Relaxed structures: amorphous Zn51Sn33Mg16 oxide

A learned potential made each cell by melting and quenching, and DFT then relaxed it at 0 K.

A cell of the glass, with its volume free (Mg7O57Sn14Zn22), relaxed in r2SCAN+rVV10:
100
Lattice="10.5593 0 0 0 10.5593 0 0 0 10.5593" pbc="T T T"
O 8.007 1.226 0.156
O 5.11 2.979 0.456
O 2.08 5.125 0.556
O 2.108 8.073 0.585
Zn 6.802 10.224 0.573
O 4.805 5.678 0.7
O 7.648 4.002 0.789
O 0.015 0.922 0.906
Mg 0.911 9.664 0.883
Sn 3.734 1.526 0.997
O 7.833 6.873 1.315
Zn 9.721 7.526 1.537
O 2.482 0.076 1.743
O 10.17 3.642 1.683
Zn 5.971 4.366 1.658
O 4.638 8.436 1.704
Sn 9.183 1.925 1.894
Mg 3.179 7.032 1.936
Zn 8.713 5.115 1.997
Zn 6.451 7.777 2.288
O 2.619 2.74 2.417
Sn 1.347 4.441 2.431
O 7.131 9.661 2.403
O 10.443 9.031 2.508
O 4.917 0.941 2.592
O 0.02 6.076 2.598
Sn 3.847 9.754 3.036
Zn 1.452 1.197 3.079
O 7.603 2.007 3.14
O 2.99 5.508 3.153
Zn 8.729 9.252 3.384
O 5.503 3.868 3.465
O 10.228 1.266 3.633
O 2.597 8.315 3.606
O 5.711 6.749 3.744
Mg 6.569 0.407 3.819
Zn 4.119 2.369 3.887
O 8.288 4.794 3.864
Zn 0.64 8.574 4.214
O 0.64 4.191 4.336
O 2.97 0.71 4.425
Sn 4.498 5.354 4.463
O 8.951 7.615 4.505
Sn 7.201 3.334 4.638
Sn 9.911 5.832 4.581
O 5.145 9.633 4.648
O 8.097 10.321 5.058
Zn 5.876 7.882 5.274
O 5.738 1.891 5.415
O 3.575 3.742 5.44
O 0.904 6.892 5.429
Zn 2.683 7.679 5.458
Sn 9.78 0.84 5.587
O 0.151 9.65 5.797
Zn 1.665 3.684 5.87
O 8.463 2.459 6.024
O 4.209 6.636 6.002
Sn 3.968 0.075 6.071
O 6.193 4.556 6.057
Mg 8.785 8.681 6.188
O 0.561 2.068 6.467
O 9.241 5.265 6.464
O 7.055 7.753 6.724
O 2.867 9.169 6.707
Zn 7.132 1.005 7.049
Sn 4.858 3.259 6.983
Zn 7.432 5.779 7.131
O 3.487 1.657 7.334
Zn 0.39 6.309 7.303
O 5.538 10.338 7.334
Sn 9.788 3.434 7.461
O 0.998 4.453 7.545
Mg 1.081 9.036 7.609
O 8.829 0.282 7.704
O 9.789 7.961 7.732
Zn 3.58 6.59 7.883
Zn 5.973 8.617 8.086
O 6.021 2.269 8.29
O 4.153 4.656 8.331
O 1.814 7.183 8.305
Zn 1.67 1.72 8.45
O 8.184 3.809 8.568
Zn 4.72 0.885 8.785
O 7.454 6.301 9.038
O 1.089 10.458 8.983
O 10.433 2.397 9.073
O 4.626 7.672 9.106
Sn 8.723 7.86 9.389
Sn 9.762 0.563 9.557
O 6.999 8.86 9.769
Mg 7.038 2.799 9.897
O 2.835 2.417 9.958
Zn 8.728 4.976 9.975
Mg 1.323 6.658 10.09
Sn 3.677 4.273 10.237
O 9.963 6.445 10.268
Zn 6.027 6.816 10.254
Zn 3.752 8.812 10.412
O 9.688 9.23 10.438
O 4.691 0.057 10.458

A cell of the glass, with its volume free (Mg7O57Sn14Zn22), relaxed in r2SCAN+rVV10:
100
Lattice="10.6736 0 0 0 10.6736 0 0 0 10.6736" pbc="T T T"
Sn 4.339 8.174 0.18
Sn 0.305 8.135 0.418
O 0.269 10.167 0.412
O 4.206 10.261 0.364
O 7.817 3.437 0.605
Mg 2.525 5.504 0.594
O 7.588 6.121 0.691
O 4.344 6.22 0.698
Sn 6.529 1.958 0.827
O 4.966 3.333 1.076
Zn 5.993 5.088 1.06
O 0.962 6.48 1.206
O 8.072 0.547 1.346
Zn 7.433 9.36 1.307
O 0.134 2.517 1.457
O 9.243 8.318 1.53
Zn 10.047 0.572 1.745
O 2.404 0.743 1.976
O 2.24 4.275 2.134
Zn 9.037 3.486 2.169
O 3.958 8.491 2.217
O 5.775 0.99 2.401
Sn 8.288 6.741 2.422
Sn 4.162 10.497 2.427
O 6.658 8.013 2.693
Sn 1.798 2.438 2.828
Zn 4.167 4.105 2.885
O 9.465 5.19 2.903
Zn 0.789 5.599 2.855
O 5.746 5.226 3.044
Zn 4.712 6.934 3.029
Zn 7.597 0.816 3.375
O 10.184 0.014 3.58
O 8.107 2.626 3.64
O 3.436 2.683 3.945
Zn 10.324 8.792 4.124
O 8.89 7.499 4.202
O 0.485 2.501 4.301
O 3.709 5.965 4.447
O 1.443 8.156 4.368
O 4.235 10.496 4.388
Zn 7.117 8.43 4.525
O 0.737 5.563 4.722
O 7.223 10.323 4.735
Zn 2.744 9.447 4.939
Mg 5.483 5.096 5.093
Mg 9.461 5.784 5.103
Mg 4.338 1.606 5.251
O 7.498 5.237 5.255
Sn 10.624 0.851 5.398
Sn 7.896 3.29 5.534
Sn 2.198 6.651 5.606
O 1.859 0.293 5.739
Zn 0.888 3.756 5.725
O 5.871 2.915 5.752
O 9.798 9.645 5.987
O 9.658 4.029 6.223
O 8.799 1.445 6.252
O 3.308 8.205 6.355
O 6.904 8.357 6.491
Sn 7.765 10.287 6.643
O 5.387 5.997 6.785
O 1.929 4.926 6.872
Mg 7.402 6.376 6.913
O 9.37 6.734 6.906
Zn 5.069 7.925 6.916
O 0.671 2.07 7.141
O 3.72 2.144 7.17
O 6.152 0.468 7.455
O 1.189 7.284 7.485
Sn 10.191 8.437 7.61
Sn 2.192 0.809 7.708
Sn 5.771 2.446 7.832
Mg 9.528 2.742 7.801
O 7.583 3.285 7.88
Zn 3.117 4.015 7.907
Zn 0.118 5.624 7.88
Mg 2.598 8.458 8.303
O 0.838 9.928 8.293
O 8.631 9.664 8.379
O 3.538 10.197 8.393
Zn 5.293 5.842 8.734
O 4.787 3.953 8.846
O 7.244 6.034 8.828
O 4.378 7.587 8.9
O 10.115 4.353 9.154
Zn 5.338 10.344 9.172
Zn 9.97 10.662 9.404
O 9.781 1.821 9.533
O 9.867 7.631 9.522
Zn 8.147 4.518 9.608
O 2.158 1.61 9.728
O 5.637 1.575 9.761
O 2.213 4.17 9.885
Zn 7.833 7.536 9.872
Sn 0.595 2.97 10.148
Zn 3.792 2.823 10.281
O 2.24 8.41 10.37
O 6.363 8.846 10.407
Zn 2.242 10.525 10.672

A cell of the glass, with its volume free (Mg7O57Sn14Zn22), relaxed in r2SCAN+rVV10:
100
Lattice="10.6512 0 0 0 10.6512 0 0 0 10.6512" pbc="T T T"
Sn 0.708 1.202 0.001
Zn 8.226 3.288 0.004
Zn 9.137 6.527 0.303
O 6.308 3.905 0.439
O 8.089 1.458 0.62
Sn 1.183 8.123 0.621
O 0.23 9.915 0.589
O 7.253 7.217 0.837
O 4.721 1.243 0.871
O 9.393 4.67 0.943
O 1.777 6.15 0.881
Mg 4.101 3.034 1.22
Zn 0.698 4.306 1.184
Sn 6.055 5.665 1.35
Zn 6.486 0.516 1.392
O 5.297 9.212 1.416
O 10.219 7.529 1.842
O 2.422 9.09 1.828
O 0.208 1.429 1.948
O 8.227 9.869 1.857
O 2.301 3.7 2.126
Zn 4.136 0.052 2.374
Zn 8.973 1.044 2.431
Zn 2.829 5.511 2.612
Mg 8.023 8.023 2.638
Zn 4.018 8.089 2.588
O 4.66 6.217 2.735
Zn 8.837 4.311 2.847
Zn 1.181 10.547 2.782
O 7.317 5.513 2.94
O 4.676 3.338 3.084
O 5.906 0.72 3.352
O 2.758 0.844 3.396
O 8.3 2.538 3.444
Sn 0.329 7.25 3.694
Zn 6.325 2.654 3.79
O 2.262 7.041 3.756
Sn 2.9 2.756 3.93
O 10.327 5.224 3.85
O 6.64 7.967 4.039
O 4.181 9.229 4.175
Mg 6.018 6.092 4.329
O 0.658 9.313 4.372
O 9.206 7.733 4.489
Sn 6.147 9.782 4.534
O 8.167 10.48 4.601
O 0.998 2.356 4.679
O 2.481 4.597 4.868
Zn 8.759 1.735 5.173
Zn 2.569 9.349 5.2
O 6.555 3.935 5.314
Zn 9.081 5.944 5.37
Mg 2.952 6.404 5.49
Sn 0.622 4.086 5.569
Sn 9.559 9.488 5.665
O 3.753 2.515 5.8
O 9.292 3.666 5.935
O 4.793 6.055 5.886
Zn 4.734 4.082 6.123
O 0.414 5.991 6.155
O 10.11 0.666 6.292
Zn 1.304 1.26 6.302
O 5.551 10.347 6.361
O 2.472 7.827 6.722
Zn 4.179 1.007 6.792
O 7.863 6.063 6.827
O 2.562 10.582 6.752
O 7.727 1.74 7.064
Sn 7.599 3.899 7.07
O 7.981 9.333 7.139
O 10.243 8.29 7.158
O 0.821 2.985 7.44
Zn 5.772 6.375 7.444
Mg 9.64 1.886 7.824
Sn 6.753 0.158 7.872
O 5.816 4.374 7.902
Sn 0.99 6.97 7.862
Sn 8.547 7.609 8.147
Zn 2.899 9.197 8.12
O 5.243 1.443 8.494
O 1.871 5.298 8.566
O 8.749 3.551 8.735
O 6.616 7.407 8.735
Zn 2.255 3.056 8.897
Mg 10.576 4.368 8.861
O 9.922 6.202 8.879
O 4.461 9.378 9.169
O 9.875 0.728 9.34
Zn 5.395 3.262 9.399
O 1.698 8.157 9.353
O 2.328 1.066 9.55
O 6.982 10.065 9.751
Mg 4.145 0.507 9.879
O 9.157 8.307 9.94
O 3.645 3.723 10.069
Zn 3.09 5.642 10.06
O 0.665 3.179 10.231
Sn 5.738 8.329 10.319
O 4.735 6.542 10.621
Sn 8.864 10.161 10.615

A cell of the glass, with its volume free (Mg7O59Sn15Zn22), relaxed in r2SCAN+rVV10:
103
Lattice="10.6763 0 0 0 10.6763 0 0 0 10.6763" pbc="T T T"
O 7.044 1.917 0.173
O 7.352 7.32 0.162
O 0.327 3.643 0.252
O 0.361 7.23 0.474
O 4.542 2.649 0.637
Zn 6.26 9.029 0.733
O 1.552 0.48 0.757
Zn 4.137 6.046 0.779
Sn 0.897 9.19 0.761
Sn 6.362 3.5 1.128
O 8.309 4.163 1.121
O 5.103 10.585 1.083
O 2.646 4.857 1.238
O 9.675 1.549 1.446
Zn 3.273 10.619 1.391
O 5.058 7.62 1.642
O 7.71 10.241 1.631
O 5.626 5.159 1.77
O 2.606 8.797 1.81
Zn 1.342 6.042 2.046
Zn 6.893 6.524 1.968
Sn 10.018 3.679 2.057
Mg 3.196 3.108 2.199
Zn 8.967 9.01 2.337
Mg 0.817 0.906 2.52
O 0.036 9.675 2.548
O 1.151 2.943 2.821
O 3.271 1.143 2.937
O 10.391 5.457 2.858
Zn 8.216 1.13 2.961
O 6.51 2.231 2.961
O 8.16 7.453 3.016
Zn 5.243 0.572 3.077
Sn 3.867 8.083 3.208
O 2.622 6.496 3.598
O 9.355 2.76 3.824
O 4.174 3.884 3.776
O 5.418 9.351 3.836
Mg 9.469 6.525 4.264
Zn 7.182 8.649 4.316
O 8.432 10.321 4.297
O 0.901 0.818 4.488
O 6.996 4.705 4.531
Zn 10.401 9.959 4.638
Mg 2.909 0.586 4.804
Sn 0.518 2.797 4.753
Sn 5.748 3.045 4.751
O 2.899 9.119 4.764
Sn 3.429 5.237 5.027
O 4.918 6.891 5.021
O 4.924 1.274 5.136
O 10.563 8.03 5.086
Zn 8.524 3.752 5.322
O 2.132 3.636 5.635
O 10.026 4.995 5.568
O 7.904 7.347 5.653
Zn 4.707 8.856 5.845
Zn 7.488 0.368 5.866
O 7.358 2.323 6.004
Sn 6.484 5.969 6.034
Sn 1.651 8.047 6.097
O 4.986 4.39 6.356
O 2.579 6.278 6.495
O 10.575 2.39 6.61
O 6.012 9.953 6.698
O 2.827 1.063 6.783
Zn 9.428 8.386 6.878
O 0.821 9.726 6.928
Mg 4.826 0.854 7.128
O 8.743 10.225 7.159
O 7.861 4.831 7.346
O 3.295 8.663 7.322
Sn 1.787 2.747 7.507
Sn 10.026 5.376 7.532
Zn 10.082 0.765 7.652
O 0.306 7.148 7.701
O 5.752 6.66 7.839
Mg 7.509 2.765 7.962
Zn 3.833 6.916 8.023
Zn 7.15 9.321 8.114
Sn 2.3 10.277 8.242
O 5.733 2.11 8.337
Mg 4.875 3.895 8.415
O 0.766 4.304 8.374
O 8.283 7.759 8.427
O 1.039 1.189 8.734
O 3.122 3.294 8.845
O 4.08 0.104 8.962
O 8.993 1.946 9.117
Sn 7.236 6.131 9.164
O 9.212 5.545 9.426
Zn 1.414 7.094 9.401
O 3.16 6.206 9.649
O 6.295 4.464 9.716
O 1.83 8.981 9.669
O 6.854 10.267 9.742
Zn 9.24 3.709 10.028
Sn 5.313 1.114 10.12
Zn 2.106 4.444 10.072
Zn 9.267 7.715 10.23
O 9.792 9.657 10.417
Zn 0.656 1.836 10.477
Sn 8.484 0.52 10.66

A cell of the glass, with its volume free (Mg7O57Sn14Zn22), relaxed in r2SCAN+rVV10:
100
Lattice="10.6657 0 0 0 10.6657 0 0 0 10.6657" pbc="T T T"
Zn 8.687 0.635 0.042
O 2.054 2.897 0.391
Zn 10.657 6.068 0.536
O 8.685 9.169 0.616
O 5.779 10.097 0.624
Sn 6.234 3.258 0.805
O 4.599 4.587 0.768
O 6.562 6.813 0.797
O 8.052 2.23 0.952
Zn 5.182 8.247 1.136
Mg 2.272 8.75 1.156
Zn 4.277 0.491 1.415
Zn 1.206 1.348 1.404
Sn 2.691 4.495 1.499
O 0.608 7.742 1.514
Zn 7.253 9.666 1.844
O 10.59 4.705 1.978
O 2.476 10.664 1.957
O 7.423 4.441 2.07
Zn 9.744 8.711 2.215
O 5.427 2.017 2.294
Sn 9.164 3.357 2.257
O 3.789 8.407 2.392
O 10.476 1.892 2.6
O 2.444 6.041 2.734
Sn 7.031 6.304 2.813
Zn 0.532 6.437 3.001
O 6.537 8.255 3.01
O 9.049 7.107 3.146
O 8.015 0.103 3.23
O 2.743 3.415 3.195
O 5.165 5.622 3.427
O 10.548 9.735 3.546
Sn 6.675 1.464 3.771
Zn 1.834 9.983 3.799
Zn 4.486 3.768 3.903
Sn 3.823 7.077 3.891
O 8.434 2.626 4.082
Sn 9.828 0.8 4.202
O 7.648 5.64 4.648
Zn 1.771 4.203 4.729
O 2.347 8.302 4.681
Mg 6.502 9.051 4.774
O 5.685 0.142 4.88
O 1.131 0.85 4.877
O 5.813 2.841 4.908
O 0.339 5.902 4.874
Sn 9.147 6.884 5.212
O 5.045 7.808 5.426
Mg 7.215 4.005 5.512
O 2.996 5.734 5.486
O 3.333 2.953 5.886
O 8.941 0.345 5.977
O 0.538 3.249 6.032
O 7.703 8.089 6.014
Mg 4.768 1.477 6.075
Sn 1.596 7.082 6.119
O 10.511 8.072 6.268
Sn 1.873 1.661 6.537
Zn 4.224 9.179 6.513
Zn 6.275 6.694 6.66
O 3.329 0.234 6.764
Zn 3.965 4.587 6.827
O 5.889 4.822 6.804
O 9.064 5.747 6.948
O 8.154 3.068 7.01
Zn 10.07 9.814 7.013
Zn 7.767 1.144 7.28
Sn 9.868 3.997 7.28
O 2.745 8.138 7.496
O 5.845 1.705 7.683
O 0.76 0.329 7.768
O 5.679 9.565 7.809
O 1.12 5.998 7.927
Zn 7.44 8.853 7.866
Zn 6.461 3.487 8.132
Zn 9.942 6.946 8.253
O 2.173 2.537 8.374
Mg 2.38 9.954 8.423
O 9.259 8.792 8.565
O 3.776 5.348 8.658
O 6.646 7.066 8.693
O 7.662 0.376 9.107
O 10.392 3.468 9.078
Zn 0.385 1.649 9.181
Mg 1.586 4.179 9.239
Sn 2.531 6.963 9.184
Sn 5.612 0.283 9.261
O 3.616 0.073 9.719
Zn 3.319 2.012 9.823
O 6.687 4.34 9.805
Sn 5.419 5.92 9.878
O 1.602 8.667 9.852
O 9.378 6.351 9.955
Zn 10.421 9.225 10.137
Mg 7.952 7.545 10.226
O 5.187 2.002 10.326
O 4.116 7.44 10.315
O 10.643 0.505 10.645
O 1.826 5.581 10.591

A cell of the glass, with its volume free (Mg7O57Sn14Zn22), relaxed in r2SCAN+rVV10:
100
Lattice="10.7537 0 0 0 10.7537 0 0 0 10.7537" pbc="T T T"
Zn 3.529 7.595 0.062
Zn 2.848 4.364 0.192
Mg 1.178 9.579 0.158
Sn 0.088 1.573 0.362
O 7.415 6.013 0.585
O 7.67 9.263 0.587
Zn 7.54 1.941 0.652
O 10.144 8.298 0.803
Zn 3.585 1.396 0.933
O 4.252 5.941 0.916
Mg 5.845 4.816 0.973
Sn 0.495 6.626 0.971
O 5.053 8.492 1.077
O 1.954 8.016 1.257
O 5.083 0.378 1.42
Zn 6.85 7.665 1.515
O 1.843 5.204 1.648
Mg 9.214 9.882 1.814
O 0.342 10.718 1.765
O 8.562 0.969 1.867
Zn 8.43 5.189 2.057
O 10.745 2.575 2.227
O 2.601 2.285 2.284
O 10.186 5.867 2.534
Zn 4.431 9.722 2.64
O 4.869 4.144 2.701
O 7.764 3.542 2.767
Sn 3.631 5.828 2.875
Zn 0.65 4.283 3.095
O 7.596 6.755 3.123
Zn 1.692 8.658 3.148
Sn 1.365 1.005 3.218
O 2.708 10.305 3.346
Sn 9.034 2.099 3.46
O 8.631 9.266 3.549
Zn 3.517 3.06 3.746
Mg 9.493 7.399 3.71
O 3.267 7.644 3.675
Zn 6.223 3.555 3.992
O 5.62 9.123 4.102
O 2.342 4.822 4.162
O 0.368 8.196 4.359
O 10.474 0.775 4.461
O 5.064 6.138 4.478
O 7.484 1.313 4.605
O 10.08 3.459 4.636
Sn 7.309 10.016 4.836
O 1.964 2.134 4.906
Sn 7.005 6.399 4.971
Zn 10.271 9.698 5.187
O 4.771 2.587 5.274
Sn 4.417 7.961 5.341
O 7.207 4.462 5.501
O 8.991 6.542 5.52
Zn 9.371 4.704 5.937
Zn 1.915 5.547 5.851
Mg 0.188 2.146 6.008
Mg 6.303 1.636 6.215
O 8.582 9.285 6.23
O 6.179 7.538 6.404
Sn 3.144 2.294 6.5
O 3.389 9.336 6.495
O 6.209 10.478 6.486
O 3.299 6.783 6.689
Zn 9.692 7.671 7.025
O 0.372 9.18 7.132
O 9.542 1.328 7.21
O 2.534 4.095 7.171
O 10.539 3.772 7.334
O 0.738 6.446 7.272
Zn 6.699 4.596 7.357
O 1.63 1.332 7.469
Sn 2.034 8.183 7.572
O 7.014 2.571 7.747
Zn 7.095 8.859 7.659
Zn 4.647 10.265 7.668
O 4.411 1.483 7.865
Zn 0.011 0.103 8.035
Mg 3.726 5.417 8.035
O 8.402 4.809 8.25
Sn 8.93 2.812 8.361
O 5.242 4.475 8.483
O 8.528 7.808 8.633
Sn 0.815 4.848 8.71
O 5.548 9.131 8.949
Zn 2.337 1.857 9.194
Sn 5.555 2.608 9.258
O 2.473 5.686 9.487
O 2.407 8.612 9.453
Zn 8.414 6.102 9.693
O 6.549 0.918 9.857
O 10.368 10.558 9.904
O 1.062 3.209 9.975
Zn 9.137 8.99 9.992
O 10.414 5.807 10.087
O 9.21 2.424 10.275
O 3.793 2.785 10.266
O 1.979 0.694 10.69
Sn 5.918 9.998 10.716
O 6.566 3.398 10.752
